Relaxed surfaces of Ti3ON3 (I-43m)

Miller indices refer to the conventional cell with roughly a = 8.5 Å. A slab's termination, or an adsorbate's site, needn't be the most stable one. Unless it was free, the lattice is the bulk crystal's, which may come from another functional.

A (100) slab (24 N, 8 O and 24 Ti atoms), relaxed in r2SCAN:
56
Lattice="8.4173 0 0 0 8.4173 0 0 0 21.3406" pbc="T T F"
O 6.957 1.461 6.875
O 1.461 6.957 6.875
N 3.307 1.049 7.564
Ti 5.327 0.962 7.601
Ti 3.12 3.12 7.574
Ti 7.456 3.09 7.601
N 5.191 3.226 7.585
N 1.049 3.307 7.564
N 7.369 5.11 7.564
N 3.226 5.191 7.585
Ti 0.962 5.327 7.601
Ti 5.297 5.297 7.574
N 5.11 7.369 7.564
Ti 3.09 7.456 7.601
N 3.169 3.169 9.484
N 5.248 5.248 9.484
Ti 3.112 1.016 9.613
N 5.212 1.037 9.578
Ti 1.016 3.112 9.613
Ti 5.266 3.151 9.578
N 7.38 3.205 9.578
N 1.037 5.212 9.578
Ti 3.151 5.266 9.578
Ti 7.401 5.305 9.613
N 3.205 7.38 9.578
Ti 5.305 7.401 9.613
O 1.213 1.213 9.794
O 7.204 7.204 9.794
O 5.422 2.995 11.546
O 2.995 5.422 11.546
Ti 5.225 1.096 11.727
Ti 7.321 3.193 11.727
Ti 1.096 5.225 11.727
Ti 3.193 7.321 11.727
N 3.172 1.003 11.762
Ti 1.058 1.058 11.762
N 1.003 3.172 11.762
N 7.414 5.246 11.762
N 5.246 7.414 11.762
Ti 7.36 7.36 11.762
N 7.378 1.039 11.856
N 1.039 7.378 11.856
Ti 3.247 1.119 13.74
Ti 1.119 3.247 13.74
Ti 7.298 5.17 13.74
Ti 5.17 7.298 13.74
N 5.257 0.902 13.776
N 0.983 0.983 13.755
Ti 7.329 1.088 13.766
N 7.516 3.16 13.776
N 0.902 5.257 13.776
Ti 1.088 7.329 13.766
N 7.434 7.434 13.755
N 3.16 7.516 13.776
O 2.748 2.748 14.466
O 5.669 5.669 14.466

A (100) slab with CO added as an adsorbate (1 C, 24 N, 9 O and 24 Ti atoms), relaxed in r2SCAN with the first 28 atoms held:
58
Lattice="8.4173 0 0 0 8.4173 0 0 0 21.3406" pbc="T T F"
O 6.957 1.461 5.625
O 1.461 6.957 5.625
N 3.307 1.049 6.314
Ti 3.12 3.12 6.324
N 5.191 3.226 6.335
N 1.049 3.307 6.314
N 7.369 5.11 6.314
N 3.226 5.191 6.335
Ti 5.297 5.297 6.324
N 5.11 7.369 6.314
Ti 5.327 0.962 6.351
Ti 7.456 3.09 6.351
Ti 0.962 5.327 6.351
Ti 3.09 7.456 6.351
N 3.169 3.169 8.234
N 5.248 5.248 8.234
N 5.212 1.037 8.328
Ti 5.266 3.151 8.328
N 7.38 3.205 8.328
N 1.037 5.212 8.328
Ti 3.151 5.266 8.328
N 3.205 7.38 8.328
Ti 3.112 1.016 8.363
Ti 1.016 3.112 8.363
Ti 7.401 5.305 8.363
Ti 5.305 7.401 8.363
O 1.213 1.213 8.544
O 7.204 7.204 8.544
O 5.427 2.991 10.294
O 2.997 5.42 10.295
Ti 1.057 1.022 10.513
N 3.173 1.001 10.511
Ti 5.226 1.091 10.475
N 1.001 3.174 10.506
Ti 7.326 3.191 10.475
N 7.416 5.244 10.511
Ti 1.097 5.254 10.495
Ti 3.163 7.321 10.496
N 5.243 7.416 10.506
Ti 7.396 7.361 10.512
N 7.384 1.034 10.601
N 1.039 7.379 10.572
N 5.259 0.905 12.518
N 0.982 1 12.508
Ti 3.252 1.128 12.487
Ti 7.331 1.086 12.514
Ti 1.119 3.241 12.473
N 7.512 3.159 12.518
N 0.903 5.241 12.526
Ti 7.29 5.165 12.487
Ti 5.176 7.299 12.473
N 7.418 7.436 12.508
N 3.177 7.515 12.526
Ti 1.083 7.334 12.581
O 2.763 2.76 13.194
O 5.657 5.655 13.194
C 1.218 7.222 14.857
O 1.363 7.102 15.97

A (100) slab with CO added as an adsorbate (1 C, 24 N, 9 O and 24 Ti atoms), relaxed in r2SCAN with the first 28 atoms held:
58
Lattice="8.4173 0 0 0 8.4173 0 0 0 21.3406" pbc="T T F"
O 6.957 1.461 5.625
O 1.461 6.957 5.625
N 3.307 1.049 6.314
Ti 3.12 3.12 6.324
N 5.191 3.226 6.335
N 1.049 3.307 6.314
N 7.369 5.11 6.314
N 3.226 5.191 6.335
Ti 5.297 5.297 6.324
N 5.11 7.369 6.314
Ti 5.327 0.962 6.351
Ti 7.456 3.09 6.351
Ti 0.962 5.327 6.351
Ti 3.09 7.456 6.351
N 3.169 3.169 8.234
N 5.248 5.248 8.234
N 5.212 1.037 8.328
Ti 5.266 3.151 8.328
N 7.38 3.205 8.328
N 1.037 5.212 8.328
Ti 3.151 5.266 8.328
N 3.205 7.38 8.328
Ti 3.112 1.016 8.363
Ti 1.016 3.112 8.363
Ti 7.401 5.305 8.363
Ti 5.305 7.401 8.363
O 1.213 1.213 8.544
O 7.204 7.204 8.544
O 5.435 2.991 10.288
O 2.998 5.419 10.297
Ti 1.086 5.218 10.434
N 3.148 0.986 10.52
Ti 1.049 1.053 10.485
Ti 5.183 1.099 10.53
Ti 7.336 3.133 10.467
N 1.016 3.17 10.487
N 7.411 5.227 10.501
Ti 3.198 7.307 10.469
Ti 7.34 7.426 10.544
N 5.229 7.453 10.525
N 1.021 7.366 10.595
N 7.398 1.05 10.654
Ti 7.297 5.168 12.442
N 1.011 0.993 12.55
N 5.254 1.034 12.507
Ti 3.104 1.083 12.506
N 7.573 3.17 12.519
Ti 1.168 3.285 12.468
N 0.923 5.256 12.505
Ti 1.074 7.23 12.507
N 7.435 7.342 12.493
N 3.114 7.476 12.528
Ti 5.091 7.173 12.607
Ti 7.522 1.186 12.676
O 5.581 5.507 13.087
O 2.79 2.769 13.182
C 5.529 0.478 13.712
O 6.479 0.986 14.417

A (100) slab (24 N, 8 O and 24 Ti atoms), relaxed in HSE06+D4 with the first 28 atoms held:
56
Lattice="8.4173 0 0 0 8.4173 0 0 0 21.3406" pbc="T T F"
O 6.957 1.461 5.625
O 1.461 6.957 5.625
N 3.307 1.049 6.314
Ti 3.12 3.12 6.324
N 5.191 3.226 6.335
N 1.049 3.307 6.314
N 7.369 5.11 6.314
N 3.226 5.191 6.335
Ti 5.297 5.297 6.324
N 5.11 7.369 6.314
Ti 5.327 0.962 6.351
Ti 7.456 3.09 6.351
Ti 0.962 5.327 6.351
Ti 3.09 7.456 6.351
N 3.169 3.169 8.234
N 5.248 5.248 8.234
N 5.212 1.037 8.328
Ti 5.266 3.151 8.328
N 7.38 3.205 8.328
N 1.037 5.212 8.328
Ti 3.151 5.266 8.328
N 3.205 7.38 8.328
Ti 3.112 1.016 8.363
Ti 1.016 3.112 8.363
Ti 7.401 5.305 8.363
Ti 5.305 7.401 8.363
O 1.213 1.213 8.544
O 7.204 7.204 8.544
O 5.442 2.975 10.273
O 2.975 5.442 10.273
Ti 5.221 1.088 10.449
Ti 7.329 3.196 10.449
Ti 1.088 5.221 10.449
Ti 3.196 7.329 10.449
N 3.166 0.991 10.486
Ti 1.055 1.055 10.489
N 0.991 3.166 10.486
N 7.426 5.251 10.486
N 5.251 7.426 10.486
Ti 7.362 7.362 10.489
N 7.385 1.032 10.581
N 1.032 7.385 10.581
Ti 3.251 1.114 12.44
Ti 1.114 3.251 12.44
Ti 7.303 5.167 12.44
Ti 5.167 7.303 12.44
N 5.26 0.888 12.476
N 0.974 0.974 12.453
Ti 7.331 1.087 12.462
N 7.529 3.157 12.476
N 0.888 5.26 12.476
Ti 1.087 7.331 12.462
N 7.444 7.444 12.453
N 3.157 7.529 12.476
O 2.736 2.736 13.145
O 5.681 5.681 13.145

A (100) slab with CO added as an adsorbate (1 C, 24 N, 9 O and 24 Ti atoms), relaxed in HSE06+D4 with the first 28 atoms held:
58
Lattice="8.4173 0 0 0 8.4173 0 0 0 21.3406" pbc="T T F"
O 6.957 1.461 5.625
O 1.461 6.957 5.625
N 3.307 1.049 6.314
Ti 3.12 3.12 6.324
N 5.191 3.226 6.335
N 1.049 3.307 6.314
N 7.369 5.11 6.314
N 3.226 5.191 6.335
Ti 5.297 5.297 6.324
N 5.11 7.369 6.314
Ti 5.327 0.962 6.351
Ti 7.456 3.09 6.351
Ti 0.962 5.327 6.351
Ti 3.09 7.456 6.351
N 3.169 3.169 8.234
N 5.248 5.248 8.234
N 5.212 1.037 8.328
Ti 5.266 3.151 8.328
N 7.38 3.205 8.328
N 1.037 5.212 8.328
Ti 3.151 5.266 8.328
N 3.205 7.38 8.328
Ti 3.112 1.016 8.363
Ti 1.016 3.112 8.363
Ti 7.401 5.305 8.363
Ti 5.305 7.401 8.363
O 1.213 1.213 8.544
O 7.204 7.204 8.544
O 5.446 2.971 10.272
O 2.977 5.441 10.272
Ti 5.221 1.083 10.442
Ti 7.334 3.197 10.442
Ti 1.058 1.017 10.486
N 3.169 0.989 10.482
N 0.989 3.169 10.48
Ti 1.089 5.248 10.461
N 7.428 5.249 10.482
Ti 3.169 7.329 10.461
N 1.031 7.386 10.547
N 5.248 7.428 10.48
Ti 7.4 7.36 10.485
N 7.391 1.026 10.574
Ti 3.252 1.121 12.436
Ti 1.112 3.245 12.423
Ti 7.296 5.165 12.436
Ti 5.173 7.305 12.423
N 5.262 0.891 12.466
N 0.972 0.988 12.452
Ti 7.334 1.083 12.456
N 7.526 3.156 12.467
N 0.891 5.243 12.475
Ti 1.086 7.331 12.512
N 7.43 7.446 12.452
N 3.175 7.527 12.475
O 2.744 2.741 13.132
O 5.676 5.674 13.132
C 1.218 7.217 14.809
O 1.353 7.102 15.917

A (100) slab with CO added as an adsorbate (1 C, 24 N, 9 O and 24 Ti atoms), relaxed in HSE06+D4 with the first 28 atoms held:
58
Lattice="8.4173 0 0 0 8.4173 0 0 0 21.3406" pbc="T T F"
O 6.957 1.461 5.625
O 1.461 6.957 5.625
N 3.307 1.049 6.314
Ti 3.12 3.12 6.324
N 5.191 3.226 6.335
N 1.049 3.307 6.314
N 7.369 5.11 6.314
N 3.226 5.191 6.335
Ti 5.297 5.297 6.324
N 5.11 7.369 6.314
Ti 5.327 0.962 6.351
Ti 7.456 3.09 6.351
Ti 0.962 5.327 6.351
Ti 3.09 7.456 6.351
N 3.169 3.169 8.234
N 5.248 5.248 8.234
N 5.212 1.037 8.328
Ti 5.266 3.151 8.328
N 7.38 3.205 8.328
N 1.037 5.212 8.328
Ti 3.151 5.266 8.328
N 3.205 7.38 8.328
Ti 3.112 1.016 8.363
Ti 1.016 3.112 8.363
Ti 7.401 5.305 8.363
Ti 5.305 7.401 8.363
O 1.213 1.213 8.544
O 7.204 7.204 8.544
O 5.454 2.97 10.266
O 2.979 5.438 10.274
Ti 7.344 3.134 10.437
Ti 1.079 5.208 10.408
Ti 3.195 7.315 10.436
N 3.139 0.972 10.49
Ti 1.052 1.063 10.463
Ti 5.169 1.092 10.5
N 1.003 3.163 10.458
N 7.423 5.229 10.475
Ti 7.351 7.437 10.518
N 5.231 7.47 10.497
N 7.409 1.045 10.635
N 1.013 7.373 10.572
Ti 1.164 3.289 12.42
Ti 7.302 5.166 12.393
N 7.449 7.343 12.434
N 1.004 0.988 12.5
N 5.255 1.009 12.46
Ti 3.101 1.082 12.455
N 7.586 3.171 12.468
N 0.91 5.262 12.456
Ti 1.073 7.225 12.453
N 3.108 7.486 12.474
Ti 7.535 1.195 12.623
Ti 5.083 7.181 12.555
O 5.594 5.527 13.019
O 2.776 2.759 13.116
C 5.546 0.455 13.654
O 6.491 0.969 14.347

A (100) slab with O added as an adsorbate (24 N, 9 O and 24 Ti atoms), relaxed in RPBE with the first 28 atoms held:
57
Lattice="8.5158 0 0 0 8.5158 0 0 0 21.432" pbc="T T F"
O 7.019 1.496 5.614
O 1.496 7.019 5.614
N 3.347 1.058 6.324
Ti 3.164 3.164 6.349
N 1.058 3.347 6.324
N 5.245 3.271 6.348
N 3.271 5.245 6.348
N 7.458 5.168 6.324
Ti 5.352 5.352 6.349
N 5.168 7.458 6.324
Ti 5.385 0.968 6.367
Ti 7.548 3.131 6.367
Ti 0.968 5.385 6.367
Ti 3.131 7.548 6.367
N 3.209 3.209 8.272
N 5.306 5.306 8.272
Ti 3.153 1.029 8.4
N 5.279 1.045 8.361
Ti 1.029 3.153 8.4
Ti 5.33 3.186 8.357
N 7.471 3.236 8.361
N 1.045 5.279 8.361
Ti 3.186 5.33 8.357
Ti 7.487 5.363 8.4
N 3.236 7.471 8.361
Ti 5.363 7.487 8.4
O 1.232 1.232 8.577
O 7.284 7.284 8.577
O 5.495 3.021 10.326
O 3.031 5.485 10.337
Ti 5.3 1.096 10.528
Ti 7.42 3.215 10.526
Ti 1.059 0.982 10.574
N 3.226 1.021 10.556
N 7.476 1.039 10.644
N 1.021 3.225 10.551
N 7.495 5.289 10.555
Ti 1.103 5.383 10.59
Ti 3.134 7.412 10.591
N 1.064 7.451 10.58
N 5.29 7.495 10.551
Ti 7.533 7.456 10.574
Ti 1.137 3.263 12.528
Ti 5.252 7.379 12.529
N 5.311 0.938 12.558
N 0.962 1.058 12.556
Ti 7.444 1.071 12.586
Ti 3.324 1.154 12.551
N 7.578 3.204 12.558
Ti 7.362 5.19 12.551
N 0.88 5.263 12.577
N 3.253 7.635 12.577
N 7.458 7.554 12.557
Ti 1.117 7.398 13.085
O 2.814 2.816 13.213
O 5.701 5.702 13.213
O 1.084 7.435 14.73

A (100) slab with O added as an adsorbate (24 N, 9 O and 24 Ti atoms), relaxed in RPBE with the first 28 atoms held:
57
Lattice="8.5158 0 0 0 8.5158 0 0 0 21.432" pbc="T T F"
O 7.019 1.496 5.614
O 1.496 7.019 5.614
N 3.347 1.058 6.324
Ti 3.164 3.164 6.349
N 1.058 3.347 6.324
N 5.245 3.271 6.348
N 3.271 5.245 6.348
N 7.458 5.168 6.324
Ti 5.352 5.352 6.349
N 5.168 7.458 6.324
Ti 5.385 0.968 6.367
Ti 7.548 3.131 6.367
Ti 0.968 5.385 6.367
Ti 3.131 7.548 6.367
N 3.209 3.209 8.272
N 5.306 5.306 8.272
Ti 3.153 1.029 8.4
N 5.279 1.045 8.361
Ti 1.029 3.153 8.4
Ti 5.33 3.186 8.357
N 7.471 3.236 8.361
N 1.045 5.279 8.361
Ti 3.186 5.33 8.357
Ti 7.487 5.363 8.4
N 3.236 7.471 8.361
Ti 5.363 7.487 8.4
O 1.232 1.232 8.577
O 7.284 7.284 8.577
O 3.036 5.484 10.332
O 5.486 3.011 10.366
N 3.193 0.984 10.472
Ti 7.418 3.202 10.522
Ti 1.114 5.287 10.525
Ti 1.11 1.063 10.553
N 1.047 3.215 10.573
N 7.508 5.298 10.562
Ti 3.133 7.414 10.625
Ti 7.547 7.437 10.581
N 5.285 7.539 10.583
Ti 5.127 1.133 10.707
N 7.493 1.056 10.692
N 1.064 7.435 10.705
N 1.001 1.077 12.509
Ti 5.212 7.399 12.548
N 3.27 7.505 12.528
Ti 7.402 1.121 12.586
N 7.626 3.183 12.602
Ti 1.129 3.259 12.603
Ti 7.364 5.217 12.557
N 0.924 5.28 12.646
N 7.584 7.479 12.596
N 5.418 0.866 12.656
Ti 1.044 7.262 12.842
O 5.738 5.713 13.253
Ti 2.675 0.853 13.453
O 2.562 2.699 13.712
O 1.746 8.19 14.464

A (100) slab (24 N, 8 O and 24 Ti atoms), relaxed in RPBE with the first 28 atoms held:
56
Lattice="8.5158 0 0 0 8.5158 0 0 0 21.432" pbc="T T F"
O 7.019 1.496 5.614
O 1.496 7.019 5.614
N 3.347 1.058 6.324
Ti 3.164 3.164 6.349
N 1.058 3.347 6.324
N 5.245 3.271 6.348
N 3.271 5.245 6.348
N 7.458 5.168 6.324
Ti 5.352 5.352 6.349
N 5.168 7.458 6.324
Ti 5.385 0.968 6.367
Ti 7.548 3.131 6.367
Ti 0.968 5.385 6.367
Ti 3.131 7.548 6.367
N 3.209 3.209 8.272
N 5.306 5.306 8.272
Ti 3.153 1.029 8.4
N 5.279 1.045 8.361
Ti 1.029 3.153 8.4
Ti 5.33 3.186 8.357
N 7.471 3.236 8.361
N 1.045 5.279 8.361
Ti 3.186 5.33 8.357
Ti 7.487 5.363 8.4
N 3.236 7.471 8.361
Ti 5.363 7.487 8.4
O 1.232 1.232 8.577
O 7.284 7.284 8.577
O 5.491 3.025 10.357
O 3.023 5.493 10.356
Ti 5.286 1.106 10.536
Ti 7.411 3.228 10.535
Ti 1.105 5.286 10.534
Ti 3.231 7.41 10.535
N 3.212 1.021 10.574
Ti 1.071 1.07 10.577
N 1.022 3.213 10.574
N 7.495 5.303 10.573
Ti 7.444 7.445 10.577
N 5.303 7.494 10.574
N 7.467 1.048 10.659
N 1.045 7.47 10.659
N 5.316 0.909 12.609
N 0.988 0.988 12.586
Ti 3.287 1.127 12.566
Ti 7.422 1.093 12.583
N 7.607 3.2 12.609
Ti 1.127 3.29 12.566
Ti 7.389 5.228 12.566
N 0.913 5.316 12.607
Ti 1.094 7.422 12.584
Ti 5.225 7.389 12.567
N 7.528 7.528 12.586
N 3.2 7.602 12.607
O 2.765 2.764 13.315
O 5.752 5.75 13.315

A (100) slab with CO added as an adsorbate (1 C, 24 N, 9 O and 24 Ti atoms), relaxed in RPBE with the first 28 atoms held:
58
Lattice="8.5158 0 0 0 8.5158 0 0 0 21.432" pbc="T T F"
O 7.019 1.496 5.614
O 1.496 7.019 5.614
N 3.347 1.058 6.324
Ti 3.164 3.164 6.349
N 1.058 3.347 6.324
N 5.245 3.271 6.348
N 3.271 5.245 6.348
N 7.458 5.168 6.324
Ti 5.352 5.352 6.349
N 5.168 7.458 6.324
Ti 5.385 0.968 6.367
Ti 7.548 3.131 6.367
Ti 0.968 5.385 6.367
Ti 3.131 7.548 6.367
N 3.209 3.209 8.272
N 5.306 5.306 8.272
Ti 3.153 1.029 8.4
N 5.279 1.045 8.361
Ti 1.029 3.153 8.4
Ti 5.33 3.186 8.357
N 7.471 3.236 8.361
N 1.045 5.279 8.361
Ti 3.186 5.33 8.357
Ti 7.487 5.363 8.4
N 3.236 7.471 8.361
Ti 5.363 7.487 8.4
O 1.232 1.232 8.577
O 7.284 7.284 8.577
O 5.495 3.021 10.353
O 3.027 5.489 10.355
Ti 5.287 1.099 10.526
Ti 7.417 3.229 10.526
Ti 1.07 1.034 10.574
N 3.215 1.02 10.569
N 1.019 3.216 10.566
Ti 1.105 5.318 10.554
N 7.496 5.301 10.57
Ti 3.197 7.411 10.553
Ti 7.482 7.445 10.575
N 1.048 7.468 10.631
N 5.299 7.496 10.565
N 7.474 1.042 10.652
Ti 1.124 3.281 12.547
Ti 5.235 7.392 12.547
N 5.317 0.915 12.599
N 0.984 1.004 12.587
Ti 3.295 1.137 12.561
Ti 7.42 1.095 12.579
N 7.601 3.199 12.599
Ti 7.379 5.22 12.561
N 0.909 5.299 12.606
N 7.511 7.532 12.586
N 3.216 7.608 12.607
Ti 1.085 7.433 12.656
O 2.774 2.773 13.298
O 5.742 5.741 13.298
C 1.239 7.273 14.982
O 1.389 7.115 16.104

A (100) slab with CO added as an adsorbate (1 C, 24 N, 9 O and 24 Ti atoms), relaxed in RPBE with the first 28 atoms held:
58
Lattice="8.5158 0 0 0 8.5158 0 0 0 21.432" pbc="T T F"
O 7.019 1.496 5.614
O 1.496 7.019 5.614
N 3.347 1.058 6.324
Ti 3.164 3.164 6.349
N 1.058 3.347 6.324
N 5.245 3.271 6.348
N 3.271 5.245 6.348
N 7.458 5.168 6.324
Ti 5.352 5.352 6.349
N 5.168 7.458 6.324
Ti 5.385 0.968 6.367
Ti 7.548 3.131 6.367
Ti 0.968 5.385 6.367
Ti 3.131 7.548 6.367
N 3.209 3.209 8.272
N 5.306 5.306 8.272
Ti 3.153 1.029 8.4
N 5.279 1.045 8.361
Ti 1.029 3.153 8.4
Ti 5.33 3.186 8.357
N 7.471 3.236 8.361
N 1.045 5.279 8.361
Ti 3.186 5.33 8.357
Ti 7.487 5.363 8.4
N 3.236 7.471 8.361
Ti 5.363 7.487 8.4
O 1.232 1.232 8.577
O 7.284 7.284 8.577
O 5.504 3.02 10.345
O 3.03 5.487 10.355
Ti 1.068 1.067 10.543
N 1.037 3.213 10.544
Ti 7.427 3.166 10.519
Ti 1.094 5.278 10.48
Ti 3.234 7.397 10.518
N 3.185 1.004 10.581
Ti 5.241 1.105 10.598
N 7.493 5.281 10.559
N 1.03 7.454 10.647
N 5.285 7.537 10.589
Ti 7.428 7.52 10.612
N 7.489 1.062 10.717
Ti 1.18 3.328 12.542
Ti 7.388 5.228 12.512
N 1.024 1.001 12.635
N 5.31 1.048 12.599
Ti 3.123 1.091 12.579
N 7.667 3.208 12.604
N 0.938 5.316 12.585
Ti 1.083 7.305 12.573
N 7.539 7.423 12.568
N 3.15 7.564 12.618
Ti 7.628 1.209 12.749
Ti 5.139 7.258 12.69
O 5.662 5.586 13.189
O 2.807 2.792 13.282
C 5.609 0.476 13.803
O 6.557 0.983 14.528
